Relaxed crystal structures

Li2CN2 (I4/mmm), relaxed in r2SCAN+D4:
{"group": "I4/mmm", "cell": {"a": 3.647, "c": 8.696}, "sites": [["Li", "4d", 0, 0.5, 0.25], ["C", "2a", 0, 0, 0], ["N", "4e", 0, 0, 0.1411]]}

Li2Zr(CN2)3 (R-3c), relaxed in r2SCAN+D4:
{"group": "R-3c", "cell": {"a": 5.726, "c": 28.936}, "sites": [["Zr", "6b", 0, 0, 0], ["Li", "12c", 0, 0, 0.3314], ["C", "18e", 0.3342, 0, 0.25], ["N", "36f", 0.3445, 0.0206, 0.292]]}

Zr(CN2)2 (Pbcn), relaxed in r2SCAN+D4:
{"group": "Pbcn", "cell": {"a": 9.724, "b": 7.545, "c": 5.853}, "sites": [["Zr", "4c", 0, 0.1349, 0.25], ["C", "8d", 0.2655, 0.3709, 0.3904], ["N", "8d", 0.1527, 0.3198, 0.343], ["N", "8d", 0.382, 0.4253, 0.4403]]}

LiAl(CN2)2 (Pbcn), relaxed in r2SCAN+D4:
{"group": "Pbcn", "cell": {"a": 9.156, "b": 6.36, "c": 5.356}, "sites": [["Al", "4c", 0, 0.122, 0.25], ["Li", "4c", 0, 0.6177, 0.25], ["C", "8d", 0.2535, 0.37, 0.412], ["N", "8d", 0.1236, 0.3463, 0.3922], ["N", "8d", 0.3864, 0.3981, 0.4337]]}

AlNb(CN2)4 (P2/c), relaxed in r2SCAN+D4:
{"group": "P2/c", "cell": {"a": 9.209, "b": 7.377, "c": 5.485, "beta": 91.03}, "sites": [["Al", "2e", 0, 0.1135, 0.25], ["Nb", "2f", 0.5, 0.6358, 0.25], ["C", "4g", 0.2543, 0.3572, 0.395], ["N", "4g", 0.139, 0.2929, 0.3597], ["N", "4g", 0.3789, 0.4244, 0.4379], ["C", "4g", 0.2323, 0.1353, 0.8934], ["N", "4g", 0.3545, 0.1879, 0.8534], ["N", "4g", 0.1115, 0.0808, 0.9366]]}

Ti(CN2)2 (Pbcn), relaxed in r2SCAN+D4:
{"group": "Pbcn", "cell": {"a": 9.2, "b": 7.491, "c": 5.511}, "sites": [["Ti", "4c", 0, 0.1192, 0.25], ["C", "8d", 0.2614, 0.3594, 0.3927], ["N", "8d", 0.1441, 0.2985, 0.3525], ["N", "8d", 0.3827, 0.4229, 0.4391]]}

LiAl(CN2)2 (Pnnm), relaxed in r2SCAN+D4:
{"group": "Pnnm", "cell": {"a": 9.124, "b": 5.531, "c": 3.077}, "sites": [["Al", "2a", 0, 0, 0], ["Li", "2d", 0, 0.5, 0.5], ["C", "4g", 0.2504, 0.3282, 0], ["N", "4g", 0.1198, 0.2989, 0], ["N", "4g", 0.3844, 0.3614, 0]]}

LiAl(CN2)2 (I-42d), relaxed in r2SCAN+D4:
{"group": "I-42d", "cell": {"a": 4.665, "c": 18.209}, "sites": [["Al", "4a", 0, 0, 0], ["Li", "4b", 0, 0, 0.5], ["C", "8d", 0.2289, 0.25, 0.125], ["N", "16e", 0.2344, 0.2227, 0.0585]]}
